Relaxed structures from a DFT study of the gas-phase abstraction BBr3 + SiH3 → BBr2 + SiH3Br

They can include metastable forms and fragments. Learned potentials proposed many of the starting structures.

The reactants' complex (1 B, 3 Br, 3 H and 1 Si atoms, doublet), relaxed in ωB97X-D3(BJ):
8
pbc="F F F"
Br 0.422 2.042 -1.182
B -0.255 1.052 0.345
Br -2.181 0.856 0.508
Br 0.79 1.095 1.983
Si 0.236 -0.971 -0.318
H -0.217 -1.884 0.753
H -0.496 -1.184 -1.585
H 1.702 -1.006 -0.504
